Relaxed structures from a DFT study of gaseous Nb(OEt)4; name: tetraethoxoniobium

They can include metastable forms and fragments. An ion may have rearranged or come apart. Learned potentials proposed many of the starting structures.

The neutral form of Nb(OEt)4 (8 C, 20 H, 1 Nb and 4 O atoms, doublet), relaxed in ωB97X-D3(BJ):
33
pbc="F F F"
Nb -0.022 -0.26 -0.062
C 1.683 -2.401 -2.021
C 1.129 -3.011 -0.741
O 0.644 -2.033 0.155
H 0.903 -1.838 -2.561
H 2.061 -3.185 -2.697
H 2.514 -1.713 -1.796
H 1.914 -3.592 -0.226
H 0.308 -3.712 -0.981
C 2.408 2.495 -0.525
C 1.761 1.686 -1.642
O 0.524 1.141 -1.234
H 1.741 3.312 -0.209
H 2.609 1.858 0.351
H 3.36 2.934 -0.864
H 2.44 0.875 -1.969
H 1.578 2.326 -2.523
C -3.154 -1.169 1.076
C -2.813 -1.451 -0.381
O -1.715 -0.689 -0.836
H -2.3 -1.401 1.734
H -4.007 -1.784 1.403
H -3.42 -0.109 1.214
H -2.583 -2.525 -0.511
H -3.681 -1.222 -1.025
C -1.086 2.342 1.829
C 0.09 1.577 2.422
O 0.477 0.479 1.625
H -0.836 2.723 0.825
H -1.971 1.692 1.741
H -1.355 3.199 2.466
H -0.163 1.207 3.432
H 0.961 2.249 2.53

The cation of Nb(OEt)4 (8 C, 20 H, 1 Nb and 4 O atoms, charge +1, singlet), relaxed in ωB97X-D3(BJ):
33
pbc="F F F"
Nb -0.012 -0.013 -0.007
C 2.777 -2.721 -0.85
C 1.636 -2.807 0.142
O 0.85 -1.608 0.11
H 2.4 -2.596 -1.876
H 3.366 -3.65 -0.813
H 3.448 -1.882 -0.608
H 1.998 -2.925 1.175
H 0.955 -3.641 -0.087
C 2.08 0.472 -3.319
C 1.151 1.464 -2.652
O 0.581 0.899 -1.463
H 2.91 0.196 -2.651
H 1.538 -0.439 -3.615
H 2.509 0.924 -4.227
H 0.311 1.744 -3.306
H 1.678 2.381 -2.348
C -3.837 0.084 1.087
C -3.222 -0.479 -0.178
O -1.798 -0.303 -0.166
H -3.449 -0.433 1.978
H -4.928 -0.057 1.058
H -3.634 1.162 1.179
H -3.409 -1.559 -0.281
H -3.599 0.029 -1.079
C -0.982 2.211 3.107
C 0.4 1.78 2.666
O 0.321 0.965 1.488
H -1.478 2.808 2.327
H -1.611 1.34 3.346
H -0.901 2.833 4.012
H 0.909 1.179 3.435
H 1.039 2.641 2.415

The anion of Nb(OEt)4 (8 C, 20 H, 1 Nb and 4 O atoms, charge -1, singlet), relaxed in ωB97X-D3(BJ):
33
pbc="F F F"
Nb 0.686 0.429 -0.069
C -0.446 -3.19 1.801
C 0.468 -2.623 0.714
O 0.724 -1.278 0.922
H 0.011 -3.052 2.795
H -0.634 -4.267 1.645
H -1.413 -2.661 1.8
H 0.004 -2.79 -0.28
H 1.421 -3.195 0.711
C 1.636 1.886 -3.573
C 0.496 2.226 -2.615
O 0.823 1.933 -1.298
H 2.548 2.441 -3.299
H 1.863 0.81 -3.513
H 1.368 2.138 -4.615
H -0.41 1.659 -2.913
H 0.25 3.306 -2.705
C -3.043 0.052 -1.452
C -1.924 -0.969 -1.246
O -0.678 -0.365 -1.238
H -3.01 0.804 -0.646
H -4.035 -0.433 -1.449
H -2.911 0.579 -2.411
H -2.108 -1.514 -0.297
H -1.971 -1.728 -2.058
C 0.718 1.484 3.624
C 1.86 0.959 2.757
O 1.656 1.23 1.409
H 0.6 2.572 3.49
H -0.226 1.001 3.324
H 0.903 1.275 4.693
H 1.957 -0.136 2.907
H 2.815 1.422 3.085
